Relaxed surfaces of SrRh4Sb2 (P42/mnm)

Miller indices refer to the conventional cell with roughly a = 8.2 Å, c = 4.1 Å. A slab's termination, or an adsorbate's site, needn't be the most stable one. Unless it was free, the lattice is the bulk crystal's, which may come from another functional.

A (221) slab with O added as an adsorbate (ORh64Sb32Sr16), relaxed in RPBE with the first 57 atoms held:
113
Lattice="11.6137 0 0 -0.0407 20.1389 0 0 0 24.888" pbc="T T F"
Sr 11.088 19.848 6.291
Sb 7.218 17.625 6.476
Sb 1.402 7.528 6.584
Sb 0.071 2.945 7.536
Rh 2.141 9.883 7.536
Rh 9.613 17.171 7.523
Rh 8.015 19.915 7.537
Rh 3.798 7 7.557
Sb 8.409 8.585 7.621
Sb 5.819 13.1 7.649
Sb 2.564 18.737 7.565
Rh 1.799 5.101 7.7
Sr 10.215 5.862 7.73
Rh 11.114 9.073 7.704
Rh 7.591 15.21 7.685
Sr 4.335 16.003 7.668
Rh 5.307 19.16 7.682
Rh 9.111 2.264 7.854
Rh 6.524 6.72 7.892
Rh 3.253 12.381 7.889
Rh 0.677 16.842 7.853
Rh 6.379 1.795 8.147
Rh 10.52 14.701 8.135
Rh 4.74 4.592 8.181
Rh 0.51 11.89 8.168
Sr 8.878 11.852 8.163
Sr 3.103 1.804 8.287
Sb 7.356 4.233 8.37
Sb 1.507 14.336 8.368
Sb 4.382 9.266 8.701
Sb 9.957 19.201 9.165
Rh 10.996 1.482 9.677
Rh 6.774 8.782 9.705
Rh 5.147 11.578 9.73
Rh 0.935 18.843 9.707
Sr 7.124 17.557 9.903
Sb 5.565 0.209 10.018
Rh 8.249 0.896 10.021
Sb 2.95 4.746 10.032
Rh 4.883 6.731 10.002
Sr 1.478 7.586 10.049
Sb 11.349 10.269 10.018
Rh 2.429 10.94 9.99
Sb 8.736 14.769 10.003
Rh 10.66 16.763 10.009
Rh 0.37 4.067 10.094
Rh 9.508 8.337 10.122
Rh 6.139 14.17 10.141
Rh 3.677 18.429 10.108
Rh 9.227 3.542 10.308
Rh 7.668 6.219 10.328
Rh 3.378 13.619 10.328
Rh 1.836 16.295 10.306
Sb 4.307 15.946 11.142
Sr 5.789 3.358 11.199
Sb 10.145 5.862 11.152
Sr 11.57 13.408 11.189
Sb 1.431 0.832 11.242
Sb 7.223 10.904 11.235
Rh 3.908 0.484 12.067
Rh 2.365 3.152 12.062
Rh 9.696 10.546 12.064
Rh 8.122 13.226 12.093
Rh 11.215 2.608 12.254
Rh 7.859 8.423 12.273
Sr 4.268 9.198 12.338
Rh 5.344 12.711 12.264
Rh 2.01 18.504 12.257
Sb 8.628 1.987 12.378
Rh 3.32 5.828 12.395
Sb 6.007 6.501 12.369
Rh 0.865 10.035 12.386
Sb 2.776 12.05 12.368
Rh 9.122 15.893 12.37
Sb 0.216 16.537 12.38
Rh 6.662 20.132 12.379
Sr 10.179 19.319 12.485
Rh 0.602 5.198 12.651
Rh 10.596 7.982 12.676
Rh 6.393 15.265 12.68
Rh 4.754 18.066 12.677
Sb 7.325 17.687 13.284
Sb 1.374 7.504 13.683
Sb 4.228 2.435 14.013
Sb 10.005 12.528 14.024
Rh 6.836 2.075 14.238
Rh 5.235 4.869 14.217
Sr 8.454 4.89 14.225
Rh 0.996 12.158 14.217
Rh 10.973 14.981 14.251
Sr 2.698 14.95 14.441
Rh 2.483 4.391 14.499
Rh 10.833 10.03 14.497
Rh 8.275 14.525 14.542
Rh 5.024 20.086 14.524
Sr 1.362 0.835 14.72
Rh 9.753 1.574 14.706
Sb 11.517 3.714 14.743
Rh 6.265 7.661 14.695
Sr 7.195 10.794 14.657
Rh 3.998 11.607 14.656
Rh 0.382 17.756 14.704
Sb 8.989 8.117 14.776
Rh 1.964 9.759 14.829
Sb 5.79 13.681 14.797
Sb 3.081 18.272 14.751
Rh 3.609 6.871 14.853
Rh 9.314 17.003 14.861
Rh 7.699 19.758 14.863
Sb 4.359 9.206 15.813
O 4.647 15.019 15.838
Sb 10.096 19.299 15.907
Sr 6.018 16.888 16.131

A (221) slab with O added as an adsorbate (ORh64Sb32Sr16), relaxed in RPBE with the first 57 atoms held:
113
Lattice="11.6137 0 0 -0.0407 20.1389 0 0 0 24.888" pbc="T T F"
Sr 11.088 19.848 6.291
Sb 7.218 17.625 6.476
Sb 1.402 7.528 6.584
Sb 0.071 2.945 7.536
Rh 2.141 9.883 7.536
Rh 9.613 17.171 7.523
Rh 8.015 19.915 7.537
Rh 3.798 7 7.557
Sb 8.409 8.585 7.621
Sb 5.819 13.1 7.649
Sb 2.564 18.737 7.565
Rh 1.799 5.101 7.7
Sr 10.215 5.862 7.73
Rh 11.114 9.073 7.704
Rh 7.591 15.21 7.685
Sr 4.335 16.003 7.668
Rh 5.307 19.16 7.682
Rh 9.111 2.264 7.854
Rh 6.524 6.72 7.892
Rh 3.253 12.381 7.889
Rh 0.677 16.842 7.853
Rh 6.379 1.795 8.147
Rh 10.52 14.701 8.135
Rh 4.74 4.592 8.181
Rh 0.51 11.89 8.168
Sr 8.878 11.852 8.163
Sr 3.103 1.804 8.287
Sb 7.356 4.233 8.37
Sb 1.507 14.336 8.368
Sb 4.382 9.266 8.701
Sb 9.957 19.201 9.165
Rh 10.996 1.482 9.677
Rh 6.774 8.782 9.705
Rh 5.147 11.578 9.73
Rh 0.935 18.843 9.707
Sr 7.124 17.557 9.903
Sb 5.565 0.209 10.018
Rh 8.249 0.896 10.021
Sb 2.95 4.746 10.032
Rh 4.883 6.731 10.002
Sr 1.478 7.586 10.049
Sb 11.349 10.269 10.018
Rh 2.429 10.94 9.99
Sb 8.736 14.769 10.003
Rh 10.66 16.763 10.009
Rh 0.37 4.067 10.094
Rh 9.508 8.337 10.122
Rh 6.139 14.17 10.141
Rh 3.677 18.429 10.108
Rh 9.227 3.542 10.308
Rh 7.668 6.219 10.328
Rh 3.378 13.619 10.328
Rh 1.836 16.295 10.306
Sb 4.307 15.946 11.142
Sr 5.789 3.358 11.199
Sb 10.145 5.862 11.152
Sr 11.57 13.408 11.189
Sb 1.426 0.814 11.245
Sb 7.219 10.911 11.232
Rh 2.354 3.142 12.05
Rh 3.896 0.459 12.07
Rh 9.695 10.548 12.057
Rh 8.135 13.231 12.084
Rh 11.214 2.598 12.245
Rh 7.857 8.431 12.258
Sr 4.274 9.19 12.333
Rh 5.377 12.709 12.294
Rh 2.027 18.47 12.285
Rh 6.682 0.059 12.389
Sb 8.613 1.98 12.413
Rh 3.376 5.784 12.403
Sb 6 6.499 12.405
Rh 0.867 10.04 12.382
Sb 2.798 12.026 12.359
Rh 9.105 15.879 12.363
Sb 0.18 16.551 12.368
Sr 10.2 19.342 12.486
Rh 0.615 5.205 12.651
Rh 10.599 7.984 12.69
Rh 6.368 15.297 12.706
Rh 4.783 18.069 12.668
Sb 7.358 17.734 13.22
Sb 1.373 7.49 13.714
Sb 4.139 2.373 13.96
Sb 10.01 12.552 14.016
Sr 2.626 14.963 14.127
Sr 8.62 4.987 14.207
Rh 1.016 12.18 14.213
Rh 6.791 2.149 14.322
Rh 5.289 4.806 14.293
Rh 10.968 14.992 14.255
Rh 2.519 4.395 14.494
Rh 10.849 10.07 14.484
Rh 8.241 14.516 14.535
Rh 5.027 20.066 14.534
Rh 9.821 1.531 14.696
Sb 11.596 3.641 14.732
Rh 6.27 7.78 14.674
Sr 7.137 10.942 14.656
Rh 3.949 11.691 14.693
Rh 0.392 17.729 14.711
Sr 1.373 0.709 14.759
Rh 3.651 6.885 14.822
Sb 8.961 8.242 14.767
Rh 1.965 9.764 14.822
Sb 5.668 13.852 14.849
Sb 3.151 18.161 14.818
Rh 7.705 19.78 14.849
Rh 9.287 17.008 14.851
O 6.818 3.929 15.237
Sb 4.355 9.26 15.798
Sb 10.089 19.276 15.924
Sr 6.252 17.099 16.108

A (211) slab with N added as an adsorbate (NRh32Sb16Sr8), relaxed in RPBE with the first 28 atoms held:
57
Lattice="9.1911 0 0 -3.6559 11.0233 0 0 0 25.2883" pbc="T T F"
Sb 4.908 1.7 6.479
Sb 0.059 1.482 6.621
Rh 2.568 10.429 6.687
Sr 5.439 4.961 6.886
Rh 3.982 7.935 6.963
Rh 2.439 2.734 7.158
Sr -0.961 10.483 7.236
Rh -0.026 3.975 7.49
Rh 2.071 5.649 7.461
Sb 1.468 8.238 7.566
Rh -0.573 6.588 7.761
Sb 6.349 7.967 8.025
Rh 7.028 1.639 8.093
Rh 4.899 10.338 8.101
Rh 4.447 1.865 9.177
Sb 3.049 4.127 9.313
Rh 2.267 10.442 9.331
Sb 7.447 3.909 9.452
Rh 0.599 5.276 9.803
Sr 3.621 7.36 9.938
Sr 0.933 1.84 9.984
Rh 0.226 8.14 9.975
Rh -1.977 6.476 10.104
Rh -2.36 9.264 10.338
Sb -0.08 10.73 10.525
Rh 6.635 1.699 10.848
Rh 5.207 4.138 10.82
Sb 4.5 10.48 10.754
Rh 2.593 4.347 11.939
Rh 4.056 1.917 11.993
Sb 1.093 6.608 12.038
Sb 5.675 6.349 12.266
Rh -1.24 7.815 12.448
Rh -1.614 10.603 12.712
Sr -0.874 4.229 12.809
Rh 5.369 8.943 12.775
Sr 1.954 9.736 12.817
Rh 8.604 0.768 13.006
Sb 1.778 2.145 13.321
Sb 6.219 1.941 13.51
Rh 3.327 6.632 13.465
Rh 4.807 4.201 13.616
Rh 2.216 4.408 14.69
Rh 0.694 6.766 14.689
Sb -0.761 9.09 14.782
Rh -3.066 10.459 15.042
Sb 4.144 8.709 15.116
Rh 0.08 2.061 15.309
Rh 7.113 0.359 15.487
Rh 6.841 3.373 15.626
Sr 6.609 6.569 15.602
Rh 1.668 9.223 15.896
Sr 3.529 1.172 16.012
Rh 2.984 6.622 16.14
Sb 0.04 4.561 16.199
Sb 4.361 4.366 16.3
N 1.995 10.943 16.531

A (211) slab with N added as an adsorbate (NRh32Sb16Sr8), relaxed in RPBE with the first 28 atoms held:
57
Lattice="9.1911 0 0 -3.6559 11.0233 0 0 0 25.2883" pbc="T T F"
Sb 4.908 1.7 6.479
Sb 0.059 1.482 6.621
Rh 2.568 10.429 6.687
Sr 5.439 4.961 6.886
Rh 3.982 7.935 6.963
Rh 2.439 2.734 7.158
Sr -0.961 10.483 7.236
Rh -0.026 3.975 7.49
Rh 2.071 5.649 7.461
Sb 1.468 8.238 7.566
Rh -0.573 6.588 7.761
Sb 6.349 7.967 8.025
Rh 7.028 1.639 8.093
Rh 4.899 10.338 8.101
Rh 4.447 1.865 9.177
Sb 3.049 4.127 9.313
Rh 2.267 10.442 9.331
Sb 7.447 3.909 9.452
Rh 0.599 5.276 9.803
Sr 3.621 7.36 9.938
Sr 0.933 1.84 9.984
Rh 0.226 8.14 9.975
Rh -1.977 6.476 10.104
Rh -2.36 9.264 10.338
Sb -0.08 10.73 10.525
Rh 6.635 1.699 10.848
Rh 5.207 4.138 10.82
Sb 4.5 10.48 10.754
Rh 2.628 4.358 11.931
Rh 4.084 1.916 12.002
Sb 1.097 6.606 12.029
Sb 5.675 6.346 12.266
Rh -1.24 7.83 12.44
Rh -1.62 10.609 12.702
Sr -0.893 4.231 12.799
Rh 5.368 8.94 12.809
Sr 1.942 9.734 12.819
Rh 8.676 0.858 12.888
Sb 1.8 2.159 13.293
Rh 3.336 6.614 13.455
Sb 6.269 1.879 13.574
Rh 4.816 4.169 13.603
Rh 2.188 4.396 14.673
Rh 0.666 6.761 14.665
Sb -0.759 9.098 14.75
Sb 4.017 8.683 15.122
Rh -3.068 10.388 15.104
Rh 0.243 2.134 15.444
Rh 7.173 0.299 15.532
Rh 6.848 3.443 15.621
Sr 6.547 6.607 15.576
Rh 1.585 9.174 15.82
Sr 3.806 1.094 15.911
Rh 2.917 6.569 16.149
Sb 0.034 4.668 16.216
N 8.888 0.568 16.317
Sb 4.331 4.337 16.288

A (211) slab with O added as an adsorbate (ORh32Sb16Sr8), relaxed in RPBE with the first 28 atoms held:
57
Lattice="9.1911 0 0 -3.6559 11.0233 0 0 0 25.2883" pbc="T T F"
Sb 4.908 1.7 6.479
Sb 0.059 1.482 6.621
Rh 2.568 10.429 6.687
Sr 5.439 4.961 6.886
Rh 3.982 7.935 6.963
Rh 2.439 2.734 7.158
Sr -0.961 10.483 7.236
Rh -0.026 3.975 7.49
Rh 2.071 5.649 7.461
Sb 1.468 8.238 7.566
Rh -0.573 6.588 7.761
Sb 6.349 7.967 8.025
Rh 7.028 1.639 8.093
Rh 4.899 10.338 8.101
Rh 4.447 1.865 9.177
Sb 3.049 4.127 9.313
Rh 2.267 10.442 9.331
Sb 7.447 3.909 9.452
Rh 0.599 5.276 9.803
Sr 3.621 7.36 9.938
Sr 0.933 1.84 9.984
Rh 0.226 8.14 9.975
Rh -1.977 6.476 10.104
Rh -2.36 9.264 10.338
Sb -0.08 10.73 10.525
Rh 6.635 1.699 10.848
Rh 5.207 4.138 10.82
Sb 4.5 10.48 10.754
Rh 2.592 4.344 11.939
Rh 4.058 1.918 11.996
Sb 1.096 6.607 12.041
Sb 5.674 6.348 12.264
Rh -1.239 7.814 12.447
Rh -1.621 10.613 12.698
Sr -0.875 4.224 12.8
Rh 5.372 8.94 12.781
Sr 1.949 9.738 12.828
Rh 8.6 0.761 13.006
Sb 1.793 2.14 13.353
Sb 6.225 1.936 13.513
Rh 3.333 6.639 13.464
Rh 4.797 4.197 13.612
Rh 2.198 4.424 14.681
Rh 0.702 6.788 14.693
Sb -0.766 9.103 14.771
Rh -3.056 10.474 15.029
Sb 4.13 8.758 15.121
Rh 0.041 2.076 15.292
Rh 7.13 0.375 15.452
Rh 6.819 3.377 15.629
Sr 6.587 6.588 15.587
Rh 1.636 9.19 15.848
Sr 3.67 1.139 16.041
Rh 2.978 6.658 16.129
Sb 0.017 4.575 16.184
Sb 4.336 4.391 16.293
O 1.936 10.997 16.672
